Relaxed structures from a DFT study of an O vacancy near the interface of SiO2 on the polar faces of 4H-SiC

They can include metastable forms and reference structures, such as a clean host or a free molecule. Learned potentials proposed many of the starting structures, and made any amorphous part.

A periodic cell (C91H8O62Si120), relaxed in r2SCAN:
281
Lattice="11.0972 0 0 -0.4268 11.089 0 -0.8096 0.6209 25.9901" pbc="T T T"
C 4.055 4.641 0.497
C 4.933 1.639 0.645
C 3.165 7.635 0.619
C 7.956 1.051 0.738
C 0.968 5.309 0.726
C 6.151 6.871 0.696
C 8.268 9.042 0.69
C 10.846 0.126 0.755
C 1.882 2.392 0.759
C 10.009 3.06 0.781
C 7.029 3.9 0.777
C 9.181 6.079 0.808
C 0.179 8.301 0.799
C 5.301 9.826 0.778
C 2.314 10.571 0.754
Si 3.624 2.905 1.23
Si 2.75 5.862 1.166
Si 6.592 2.185 1.35
Si 5.732 5.139 1.29
Si 7.849 7.333 1.344
Si 4.872 8.095 1.328
Si 1.892 8.83 1.339
Si 7.029 10.332 1.271
Si 1.455 0.672 1.377
Si 0.601 3.588 1.383
Si 8.734 4.329 1.387
Si -0.229 6.596 1.432
Si 9.977 9.513 1.369
Si 4.031 11.052 1.361
Si 9.63 1.376 1.494
C 2.749 5.855 3.125
C 6.592 2.164 3.239
C 3.619 2.91 3.163
C 5.726 5.124 3.195
C 7.873 7.333 3.231
C 4.875 8.085 3.216
C 1.903 8.818 3.231
C 7.031 10.325 3.193
C 4.033 11.048 3.242
C 1.466 0.68 3.26
C 9.6 1.401 3.331
C 0.616 3.621 3.263
C 8.734 4.369 3.262
C -0.223 6.585 3.288
C 9.997 9.535 3.256
Si 5.308 3.4 3.846
Si 2.34 4.138 3.822
Si 4.447 6.354 3.825
Si 6.589 8.584 3.838
Si 6.169 0.442 3.865
Si 3.183 1.191 3.859
Si 0.208 1.908 3.924
Si 8.297 2.646 3.893
Si 10.443 4.857 3.893
Si 7.436 5.608 3.855
Si 1.496 7.085 3.852
Si 9.58 7.818 3.888
Si 3.605 9.32 3.868
Si 0.616 10.039 3.881
Si 8.724 10.764 3.901
C 2.344 4.14 5.738
C 4.455 6.36 5.734
C 6.59 8.582 5.742
C 6.17 0.433 5.761
C 3.184 1.188 5.766
C 0.2 1.911 5.801
C 8.296 2.647 5.777
C 5.313 3.396 5.751
C 10.442 4.865 5.774
C 7.442 5.613 5.75
C 1.494 7.09 5.751
C 9.584 7.824 5.773
C 3.608 9.32 5.766
C 0.62 10.045 5.779
C 8.723 10.771 5.785
Si 1.482 0.683 6.413
Si 9.578 1.411 6.397
Si 6.586 2.154 6.39
Si 3.614 2.908 6.396
Si 0.64 3.644 6.388
Si 8.727 4.377 6.381
Si 5.731 5.127 6.37
Si 2.764 5.86 6.388
Si -0.216 6.595 6.377
Si 7.865 7.345 6.371
Si 4.885 8.085 6.38
Si 1.908 8.816 6.398
Si 10.009 9.548 6.408
Si 7.015 10.295 6.407
Si 4.037 11.043 6.402
C 1.483 0.689 8.306
C 9.576 1.411 8.273
C 6.583 2.146 8.277
C 3.617 2.904 8.299
C 0.646 3.647 8.267
C 8.731 4.377 8.261
C 5.73 5.131 8.257
C 2.762 5.862 8.288
C -0.211 6.603 8.255
C 7.864 7.356 8.25
C 4.889 8.088 8.28
C 1.91 8.82 8.292
C 10.01 9.556 8.295
C 7.015 10.302 8.303
C 4.038 11.042 8.304
Si 9.163 6.135 8.839
Si 7.874 0.939 8.941
Si 1.913 2.422 8.938
Si 10.04 3.127 8.865
Si 6.993 3.876 8.86
Si 4.036 4.629 8.93
Si 1.055 5.367 8.918
Si 6.166 6.853 8.902
Si 3.191 7.587 8.928
Si 0.199 8.323 8.913
Si 8.295 9.071 8.925
Si 5.311 9.808 8.946
Si 2.339 10.546 8.939
Si -0.662 11.288 8.924
Si 4.887 1.671 8.964
C 10.052 3.118 10.727
C 6.985 3.865 10.716
C 9.163 6.142 10.688
C 1.912 2.433 10.845
C 4.041 4.632 10.839
C 1.054 5.365 10.827
C 6.168 6.854 10.8
C 3.196 7.592 10.836
C 0.197 8.321 10.803
C 8.292 9.076 10.827
C 2.342 10.552 10.836
C -0.664 11.3 10.817
C 7.879 0.946 10.861
C 4.887 1.673 10.905
C 5.313 9.812 10.859
Si 8.733 4.376 11.124
Si 1.478 0.7 11.431
Si 5.774 5.117 11.409
Si -0.254 6.584 11.405
Si 7.884 7.324 11.406
Si 1.901 8.824 11.437
Si 10.016 9.569 11.415
Si 9.59 1.45 11.479
Si 6.609 2.18 11.507
Si 3.604 2.926 11.522
Si 0.606 3.645 11.469
Si 2.765 5.867 11.465
Si 4.905 8.085 11.484
Si 7.014 10.312 11.498
Si 4.04 11.027 11.54
C 8.74 4.361 12.849
C 1.48 0.704 13.287
C 5.817 5.112 13.29
C -0.279 6.556 13.302
C 7.908 7.294 13.299
C 1.883 8.821 13.31
C 10.022 9.584 13.283
C 0.567 3.65 13.422
C 2.782 5.882 13.37
C 4.924 8.084 13.426
C 7.018 10.311 13.405
C 9.586 1.478 13.459
C 6.624 2.205 13.465
C 3.586 2.947 13.484
C 4.035 11.011 13.497
Si 7.643 5.467 13.821
Si 8.364 2.912 13.927
Si 10.201 4.822 13.868
Si 4.549 6.331 13.93
Si 1.421 7.096 13.905
Si 9.607 7.836 13.855
Si 0.623 10.069 13.905
Si 3.158 1.178 13.997
Si 0.226 1.9 14.013
Si 5.348 3.454 13.996
Si 6.674 8.542 13.995
Si 8.739 10.8 13.963
Si 2.248 4.217 14.052
Si 3.556 9.237 14.062
Si 6.181 0.471 14.189
C 8.736 4.45 15.174
H 1.25 7.167 15.349
O 9.573 7.958 15.486
O 2.943 1.069 15.627
O 5.499 3.682 15.626
O 4.765 6.218 15.56
O 7.026 8.547 15.624
O 0.674 10.235 15.552
O 8.755 10.533 15.595
O 0.422 1.684 15.675
O 1.992 4.481 15.669
O 3.323 8.956 15.676
Si 8.525 9.014 16.148
Si 1.52 0.569 16.246
H 8.721 4.499 16.258
Si 5.173 4.985 16.536
Si 6.199 0.7 16.786
O 7.472 1.675 17.116
H 10.396 1.732 17.08
Si 2.374 5.14 17.106
O 2.367 6.754 17.093
Si 3.043 8.229 17.117
O 3.873 4.635 17.427
O 4.918 1.422 17.541
O 5.984 10.328 17.524
O 6.271 5.381 17.645
O 8.828 8.962 17.708
O 1.636 0.427 17.845
O 4.498 8.099 17.794
O 9.991 1.5 17.928
O 2.064 9.106 18.057
Si 8.54 2.086 18.275
O 1.485 4.561 18.325
O 8.63 3.716 18.41
Si 5.584 9.066 18.483
O 8.934 6.434 18.62
Si 8.407 7.949 18.894
O 6.797 8.091 18.929
Si 1.468 10.323 18.94
Si 4.613 2.183 18.952
O 3.06 2.608 19.154
O 5.58 3.431 19.213
Si 5.909 5.01 19.223
Si 8.704 5.013 19.388
Si 1.928 3.655 19.613
O 8.091 1.397 19.678
O 0.059 10.004 19.652
H 4.841 5.83 19.785
O 4.939 9.632 19.838
O 4.999 1.164 20.134
O 7.258 5.186 20.106
O 2.528 10.654 20.14
O 0.603 2.898 20.162
O 9.067 8.495 20.253
O 9.855 4.778 20.489
Si 4.099 10.784 20.567
Si 10.069 9.644 20.791
O 2.452 4.605 20.854
Si 8.63 1.13 21.181
Si -0.487 3.529 21.2
O 9.178 10.92 21.238
O 9.528 2.415 21.618
O 1.059 6.668 21.735
Si 1.647 5.204 22.14
O -0.242 9.004 22.06
O 4.538 10.691 22.125
O 7.333 0.953 22.156
O 0.393 4.177 22.423
Si 0.206 7.617 22.737
Si 5.617 11.524 23.016
O 9.978 6.777 23.189
O 2.514 5.45 23.49
O 5.199 1.544 23.807
O 1.16 7.908 24.021
O 8.82 4.471 24.101
O 4.157 3.704 24.236
O 6.159 10.645 24.248
O 9.747 2.045 24.297
O 5.059 6.008 24.298
O 3.939 8.211 24.265
O 6.679 8.245 24.283
O 2.373 10.13 24.326
O 8.706 10.387 24.328
O -0.006 11.261 24.327
O 2.617 1.605 24.37
Si 9.591 5.88 24.47
Si 3.672 5.17 24.596
Si 4.084 2.203 24.746
Si 5.314 7.524 24.818
Si 2.438 8.574 24.757
Si 7.31 9.681 24.821
Si 1.493 11.337 24.901
Si 9.625 11.643 24.877
Si 8.787 3.131 25.042
O 7.434 2.149 25.327
O -0.092 5.668 25.285
O 8.56 6.781 25.35
H 0.991 3.025 25.654
H 6.248 4.506 25.672
H -0.649 8.873 25.694
H 4.463 10.461 25.675

A periodic cell (C91H8O62Si120), relaxed in r2SCAN:
281
Lattice="11.0972 0 0 -0.4268 11.089 0 -0.8096 0.6209 25.9901" pbc="T T T"
C 4.065 4.617 0.497
C 4.933 1.616 0.63
C 3.175 7.607 0.621
C 10.854 0.09 0.746
C 7.964 1.022 0.721
C 0.977 5.283 0.724
C 6.16 6.842 0.695
C 8.271 9.012 0.675
C 2.32 10.536 0.748
C 1.888 2.361 0.75
C 10.018 3.03 0.772
C 7.036 3.868 0.77
C 9.186 6.046 0.808
C 0.183 8.265 0.797
C 5.311 9.795 0.766
Si 3.627 2.878 1.223
Si 2.759 5.834 1.166
Si 6.598 2.153 1.334
Si 5.741 5.108 1.289
Si 7.856 7.302 1.339
Si 4.882 8.064 1.326
Si 1.896 8.794 1.336
Si 7.037 10.3 1.261
Si 4.037 11.02 1.346
Si 1.461 0.638 1.367
Si 0.608 3.558 1.374
Si 8.741 4.295 1.381
Si -0.224 6.562 1.433
Si 9.982 9.477 1.36
Si 9.636 1.343 1.48
C 2.752 5.817 3.123
C 1.468 0.64 3.248
C 6.594 2.122 3.223
C 3.62 2.872 3.154
C 5.73 5.083 3.19
C 7.878 7.291 3.225
C 4.88 8.043 3.21
C 1.904 8.775 3.226
C 9.999 9.492 3.246
C 7.035 10.282 3.182
C 4.035 11.007 3.228
C 9.603 1.361 3.317
C 0.618 3.583 3.254
C 8.736 4.328 3.256
C -0.222 6.542 3.288
Si 6.171 0.399 3.849
Si 3.184 1.149 3.845
Si 5.31 3.358 3.835
Si 2.339 4.098 3.815
Si 4.45 6.31 3.822
Si 6.594 8.539 3.83
Si 0.211 1.868 3.91
Si 8.298 2.603 3.881
Si 10.443 4.814 3.892
Si 7.439 5.564 3.851
Si 1.496 7.041 3.851
Si 9.581 7.775 3.885
Si 3.607 9.275 3.856
Si 0.618 9.998 3.87
Si 8.728 10.723 3.887
C 6.169 0.381 5.742
C 3.182 1.14 5.749
C 5.31 3.346 5.737
C 2.336 4.094 5.729
C 7.44 5.557 5.747
C 4.454 6.303 5.731
C 6.592 8.524 5.731
C 0.202 1.866 5.784
C 8.295 2.596 5.763
C 10.435 4.812 5.775
C 1.488 7.035 5.751
C 9.582 7.772 5.772
C 3.607 9.263 5.751
C 0.621 9.997 5.767
C 8.726 10.723 5.769
Si 1.48 0.638 6.398
Si 9.583 1.365 6.378
Si 6.583 2.102 6.37
Si 3.606 2.863 6.377
Si 0.635 3.594 6.387
Si 8.72 4.32 6.384
Si 5.73 5.069 6.371
Si 2.761 5.807 6.386
Si -0.225 6.54 6.381
Si 7.864 7.285 6.371
Si 4.886 8.026 6.371
Si 1.905 8.761 6.384
Si 10.01 9.499 6.394
Si 7.016 10.238 6.38
Si 4.034 10.987 6.374
C 9.584 1.363 8.248
C 1.475 0.64 8.291
C 6.574 2.081 8.253
C 3.602 2.859 8.273
C 0.636 3.592 8.272
C 8.716 4.307 8.27
C 5.728 5.061 8.265
C 2.759 5.802 8.29
C -0.227 6.536 8.264
C 7.86 7.277 8.254
C 4.889 8.017 8.27
C 1.902 8.756 8.274
C 10.01 9.501 8.279
C 7.016 10.23 8.266
C 4.026 10.975 8.264
Si 7.884 0.869 8.881
Si 4.859 1.612 8.904
Si 1.909 2.371 8.936
Si 10.029 3.075 8.876
Si 6.983 3.797 8.879
Si 4.035 4.569 8.938
Si 1.052 5.31 8.922
Si 9.149 6.05 8.866
Si 6.161 6.777 8.915
Si 3.187 7.529 8.919
Si 0.191 8.26 8.899
Si 8.298 8.995 8.896
Si 5.308 9.745 8.904
Si 2.322 10.485 8.903
Si -0.669 11.236 8.911
C 9.138 6.027 10.733
C 7.907 0.846 10.758
C 4.821 1.598 10.795
C 10.042 3.068 10.751
C 6.958 3.744 10.759
C 1.056 5.311 10.833
C 6.161 6.759 10.828
C 3.193 7.537 10.826
C 0.183 8.25 10.786
C 8.305 8.976 10.787
C 5.311 9.751 10.806
C 2.304 10.483 10.789
C -0.676 11.249 10.809
C 1.91 2.385 10.856
C 4.041 4.571 10.862
Si 8.692 4.261 11.222
Si 1.466 0.648 11.416
Si 6.553 1.965 11.415
Si -0.268 6.516 11.403
Si 7.877 7.244 11.418
Si 1.883 8.765 11.411
Si 10.015 9.508 11.39
Si 7.045 10.222 11.395
Si 3.996 10.966 11.437
Si 9.568 1.404 11.47
Si 3.615 2.869 11.535
Si 0.609 3.6 11.485
Si 5.77 5.01 11.482
Si 2.769 5.816 11.473
Si 4.906 8.032 11.462
C 8.649 4.212 12.97
C 1.474 0.67 13.276
C -0.294 6.504 13.292
C 7.897 7.258 13.316
C 1.881 8.799 13.28
C 10.022 9.541 13.255
C 7.045 10.3 13.28
C 5.826 4.998 13.414
C 2.795 5.86 13.381
C 4.936 8.07 13.393
C 4.047 11.018 13.368
Si 6.252 0.658 13.529
C 9.558 1.464 13.466
C 3.621 2.908 13.548
C 0.582 3.628 13.45
Si 9.603 7.8 13.842
Si 10.192 4.77 13.897
Si 7.641 5.43 13.901
Si 1.417 7.072 13.885
Si 0.616 10.04 13.897
Si 8.744 10.785 13.895
Si 3.167 1.138 13.975
Si 0.221 1.874 14
Si 4.557 6.329 13.963
Si 6.677 8.562 13.978
Si 3.574 9.259 13.987
Si 2.269 4.211 14.104
Si 8.348 2.845 14.264
Si 5.319 3.397 14.346
C 6.541 1.955 14.832
C 8.84 4.492 15.29
H 1.216 7.164 15.319
O 9.59 7.958 15.47
O 0.642 10.237 15.547
O 8.773 10.579 15.522
O 2.977 0.992 15.61
O 4.757 6.471 15.598
O 7.068 8.615 15.608
O 3.272 9.122 15.594
O 0.445 1.7 15.657
O 2.074 4.575 15.727
O 5.266 3.982 15.876
Si 8.588 9.072 16.105
Si 1.521 0.572 16.228
H 8.896 4.639 16.365
Si 5.1 5.341 16.706
Si 6.33 1.38 16.75
O 2.337 7.003 17.036
Si 2.321 5.389 17.127
Si 3.034 8.468 17.065
O 5.945 10.819 17.066
H -0.588 2.02 17.17
O 7.639 2.109 17.325
O 5.036 1.903 17.635
O 3.815 5.065 17.638
O 9.022 9.143 17.638
O 4.526 8.512 17.678
O 1.607 0.543 17.834
O 6.241 5.717 17.779
O 10.154 1.875 18.057
O 2.052 9.274 18.061
Si 5.63 9.594 18.154
O 1.37 4.852 18.319
Si 8.712 2.432 18.47
O 8.725 4.05 18.662
O 6.827 8.62 18.672
O 8.891 6.773 18.787
Si 8.403 8.323 18.877
Si 4.557 2.588 19.039
Si 1.487 10.487 18.963
O 2.957 2.886 19.067
O 5.429 3.87 19.433
Si 5.869 5.415 19.376
O 5.089 10.289 19.488
Si 1.844 3.929 19.589
Si 8.695 5.374 19.596
O 8.236 1.623 19.796
O 0.116 10.178 19.75
H 4.87 6.338 19.906
O 2.592 10.839 20.109
O 0.508 3.222 20.178
O 4.848 1.597 20.274
O 7.224 5.533 20.259
O 8.933 8.94 20.261
Si 4.156 11.119 20.479
O 9.829 5.149 20.722
O 2.454 4.819 20.834
Si -1.009 9.89 20.875
Si 8.726 1.374 21.316
Si -0.505 3.832 21.302
O 9.358 11.234 21.41
O 9.519 2.726 21.739
O 1.08 6.84 21.758
O 4.678 10.806 21.983
O -0.317 9.093 22.104
O 7.41 1.122 22.241
Si 1.699 5.391 22.16
O 0.46 4.37 22.506
Si 0.166 7.715 22.769
Si 5.676 11.595 23.004
O 9.969 6.824 23.21
O 2.589 5.613 23.491
O 5.2 1.547 23.822
O 8.859 4.455 24.094
O 1.108 7.979 24.068
O 4.06 3.691 24.194
O 6.176 10.631 24.19
O 9.775 2.012 24.295
O 5.114 5.962 24.32
O 3.938 8.149 24.263
O 6.679 8.229 24.274
O 2.436 10.119 24.333
O 8.715 10.358 24.319
O 0.009 11.202 24.325
O 2.605 1.575 24.361
Si 9.608 5.878 24.466
Si 3.692 5.179 24.6
Si 4.06 2.196 24.734
Si 5.329 7.492 24.819
Si 2.45 8.558 24.765
Si 7.309 9.666 24.802
Si 1.508 11.299 24.896
Si 9.641 11.605 24.87
Si 8.812 3.107 25.03
O 7.455 2.122 25.309
O -0.076 5.664 25.279
O 8.556 6.749 25.352
H 0.996 2.994 25.645
H 6.26 4.48 25.665
H -0.643 8.832 25.692
H 4.474 10.427 25.662

A periodic cell (C91H8O62Si120, charge +1, net moment 1 μB), relaxed in r2SCAN:
281
Lattice="11.0972 0 0 -0.4268 11.089 0 -0.8096 0.6209 25.9901" pbc="T T T"
C 4.059 4.631 0.506
C 4.933 1.631 0.649
C 3.17 7.624 0.629
C 7.959 1.039 0.74
C 0.97 5.3 0.73
C 6.156 6.86 0.702
C 8.274 9.027 0.701
C 10.849 0.112 0.762
C 1.885 2.38 0.763
C 10.012 3.049 0.785
C 7.032 3.888 0.781
C 9.182 6.066 0.819
C 0.183 8.288 0.806
C 5.304 9.814 0.785
C 2.317 10.559 0.76
Si 3.626 2.895 1.235
Si 2.753 5.851 1.17
Si 5.737 5.127 1.295
Si 4.877 8.083 1.334
Si 1.895 8.817 1.344
Si 7.033 10.32 1.273
Si 1.458 0.66 1.38
Si 6.596 2.173 1.35
Si 0.605 3.577 1.385
Si 8.737 4.316 1.392
Si -0.225 6.584 1.438
Si 7.852 7.32 1.353
Si 9.982 9.499 1.376
Si 4.033 11.04 1.363
Si 9.633 1.363 1.496
C 2.753 5.842 3.131
C 6.596 2.15 3.241
C 3.622 2.897 3.168
C 5.73 5.111 3.2
C 7.877 7.319 3.239
C 4.88 8.071 3.222
C 1.907 8.805 3.237
C 7.036 10.311 3.197
C 4.037 11.035 3.246
C 1.47 0.667 3.265
C 9.604 1.387 3.335
C 0.62 3.608 3.267
C 8.737 4.355 3.268
C -0.22 6.571 3.294
C 10.001 9.521 3.262
Si 5.312 3.386 3.846
Si 2.343 4.125 3.823
Si 4.451 6.34 3.827
Si 6.594 8.57 3.84
Si 6.173 0.428 3.864
Si 3.187 1.177 3.859
Si 0.212 1.894 3.924
Si 8.3 2.632 3.893
Si 10.447 4.843 3.895
Si 7.44 5.594 3.857
Si 1.499 7.072 3.854
Si 9.584 7.804 3.891
Si 3.609 9.306 3.868
Si 0.621 10.025 3.883
Si 8.728 10.75 3.901
C 2.348 4.125 5.742
C 4.459 6.344 5.738
C 6.594 8.566 5.746
C 6.174 0.418 5.764
C 3.188 1.173 5.769
C 0.205 1.897 5.804
C 8.301 2.632 5.78
C 5.318 3.381 5.753
C 10.447 4.85 5.779
C 7.447 5.597 5.755
C 1.498 7.074 5.756
C 9.589 7.808 5.779
C 3.612 9.305 5.769
C 0.625 10.03 5.784
C 8.728 10.755 5.788
Si 1.487 0.669 6.41
Si 9.584 1.396 6.393
Si 6.591 2.139 6.384
Si 3.618 2.893 6.392
Si 0.645 3.629 6.387
Si 8.732 4.362 6.38
Si 5.735 5.112 6.368
Si 2.768 5.845 6.388
Si -0.212 6.58 6.378
Si 7.87 7.329 6.37
Si 4.889 8.068 6.377
Si 1.912 8.8 6.396
Si 10.015 9.532 6.405
Si 7.02 10.279 6.401
Si 4.042 11.027 6.396
C 1.488 0.673 8.309
C 9.584 1.395 8.274
C 6.589 2.13 8.278
C 3.621 2.888 8.301
C 0.651 3.631 8.271
C 8.737 4.361 8.265
C 5.734 5.114 8.26
C 2.767 5.845 8.293
C -0.206 6.586 8.26
C 7.869 7.336 8.254
C 4.894 8.068 8.282
C 1.915 8.802 8.296
C 10.017 9.539 8.298
C 7.021 10.284 8.304
C 4.043 11.025 8.304
Si 9.169 6.118 8.84
Si 7.883 0.922 8.925
Si 4.89 1.656 8.948
Si 1.917 2.405 8.935
Si 10.046 3.111 8.862
Si 7 3.862 8.852
Si 4.041 4.613 8.929
Si 1.06 5.35 8.919
Si 6.171 6.834 8.902
Si 3.195 7.569 8.928
Si 0.205 8.305 8.913
Si 8.304 9.05 8.915
Si 5.316 9.787 8.932
Si 2.341 10.527 8.93
Si -0.656 11.27 8.921
C 10.059 3.1 10.729
C 6.993 3.853 10.715
C 9.169 6.124 10.694
C 1.917 2.415 10.849
C 4.046 4.614 10.844
C 1.059 5.348 10.834
C 6.174 6.834 10.807
C 3.201 7.572 10.84
C 0.203 8.302 10.81
C 8.305 9.05 10.824
C 2.341 10.531 10.835
C -0.657 11.28 10.82
C 7.888 0.927 10.854
C 4.891 1.656 10.899
C 5.319 9.789 10.854
Si 8.743 4.36 11.125
Si 1.482 0.684 11.431
Si 5.776 5.098 11.412
Si -0.249 6.567 11.411
Si 7.89 7.301 11.408
Si 1.906 8.802 11.439
Si 10.026 9.549 11.416
Si 7.03 10.283 11.449
Si 9.602 1.433 11.471
Si 6.616 2.168 11.46
Si 3.606 2.91 11.519
Si 0.612 3.628 11.469
Si 2.769 5.848 11.469
Si 4.908 8.06 11.482
Si 4.038 11.005 11.494
C 8.745 4.343 12.852
C 1.49 0.684 13.293
C 5.823 5.085 13.3
C -0.277 6.54 13.315
C 7.911 7.274 13.309
C 1.889 8.803 13.318
C 10.028 9.565 13.29
C 0.572 3.632 13.425
C 2.787 5.864 13.379
C 4.927 8.058 13.433
C 7.038 10.278 13.375
C 9.597 1.46 13.458
C 6.634 2.191 13.458
C 3.59 2.928 13.489
C 4.035 10.987 13.487
Si 7.646 5.443 13.829
Si 6.197 0.435 13.909
Si 8.386 2.893 13.925
Si 10.209 4.804 13.873
Si 4.552 6.301 13.944
Si 1.425 7.077 13.916
Si 9.608 7.819 13.87
Si 0.63 10.051 13.913
Si 3.16 1.167 14.002
Si 0.239 1.885 14.016
Si 5.341 3.433 14.004
Si 6.671 8.509 13.996
Si 8.759 10.788 13.96
Si 2.247 4.203 14.061
Si 3.559 9.2 14.071
C 8.739 4.422 15.18
H 1.257 7.155 15.361
O 9.557 7.953 15.502
O 2.968 1.033 15.634
O 5.498 3.636 15.638
O 4.771 6.176 15.576
O 7.006 8.563 15.626
O 0.678 10.22 15.561
O 8.738 10.531 15.591
O 0.443 1.672 15.679
O 1.984 4.471 15.676
O 3.33 8.944 15.688
Si 8.51 9.014 16.155
Si 1.533 0.551 16.256
H 8.723 4.466 16.265
Si 5.162 4.937 16.555
Si 6.183 0.77 17.114
H 10.41 1.784 17.079
Si 2.366 5.124 17.118
O 2.388 6.739 17.106
Si 3.038 8.223 17.133
O 7.45 1.743 17.217
O 3.856 4.584 17.438
O 5.987 10.349 17.619
O 4.866 1.469 17.716
O 6.253 5.322 17.674
O 8.786 8.981 17.72
O 4.498 8.114 17.811
O 9.997 1.535 17.92
O 1.221 11.508 17.854
O 2.063 9.099 18.076
Si 8.585 2.141 18.349
O 1.458 4.569 18.333
O 8.655 3.76 18.488
Si 5.56 9.05 18.558
O 8.928 6.471 18.665
Si 8.398 7.983 18.93
O 6.781 8.094 18.979
Si 1.46 10.317 18.96
Si 4.531 2.242 19.136
O 2.972 2.61 19.253
Si 5.871 5.057 19.27
O 5.492 3.49 19.377
Si 8.684 5.069 19.46
O 8.113 1.41 19.715
Si 1.851 3.696 19.658
O 0.045 10.011 19.658
H 4.815 5.931 19.767
O 4.91 9.654 19.883
O 7.223 5.24 20.139
O 0.512 2.962 20.194
O 2.506 10.647 20.171
O 4.945 1.187 20.27
O 9.038 8.556 20.281
O 9.804 4.851 20.591
Si 4.06 10.78 20.649
Si 10.07 9.677 20.824
O 2.408 4.639 20.878
Si 8.627 1.151 21.237
Si -0.539 3.586 21.277
O 9.211 10.972 21.278
O 9.472 2.469 21.673
O 1.04 6.693 21.759
O -0.246 9.025 22.081
O 7.314 0.929 22.171
Si 1.627 5.237 22.181
O 4.524 10.649 22.19
O 0.377 4.207 22.482
Si 0.189 7.637 22.766
Si 5.61 11.51 23.057
O 9.96 6.795 23.207
O 2.514 5.482 23.513
O 5.197 1.548 23.818
O 1.145 7.919 24.047
O 8.828 4.461 24.101
O 4.127 3.698 24.229
O 9.754 2.031 24.305
O 5.068 5.993 24.308
O 3.936 8.19 24.27
O 6.677 8.242 24.282
O 2.386 10.122 24.335
O 8.707 10.375 24.331
O 6.162 10.646 24.289
O -0.004 11.241 24.332
O 2.612 1.593 24.373
Si 9.585 5.877 24.479
Si 3.674 5.169 24.609
Si 4.072 2.201 24.753
Si 5.317 7.513 24.823
Si 2.441 8.566 24.769
Si 7.315 9.667 24.835
Si 1.495 11.323 24.907
Si 9.628 11.628 24.885
Si 8.793 3.121 25.046
O 7.439 2.14 25.329
O -0.095 5.665 25.289
O 8.546 6.765 25.361
H 0.994 3.013 25.658
H 6.254 4.496 25.676
H -0.645 8.861 25.7
H 4.463 10.447 25.682
